Relaxed surfaces of ZrScSi3Cl (Cmcm)

Miller indices refer to the conventional cell with roughly a = 3.7 Å, b = 30.9 Å, c = 3.7 Å. A slab's termination, or an adsorbate's site, needn't be the most stable one. Unless it was free, the lattice is the bulk crystal's, which may come from another functional.

A (010) slab (2 Cl, 2 Sc, 6 Si and 2 Zr atoms), relaxed in r2SCAN:
12
Lattice="3.6177 0 0 0 3.6123 0 0 0 29.0076" pbc="T T F"
Cl 0.904 0 7.455
Sc 2.713 1.806 8.652
Si 2.713 0 10.73
Si 0.904 1.806 10.735
Zr 0.904 0 12.909
Si 2.713 1.806 13.738
Si 0.904 1.806 15.269
Zr 2.713 0 16.098
Si 0.904 0 18.277
Si 2.713 1.806 18.273
Sc 0.904 1.806 20.355
Cl 2.713 0 21.553
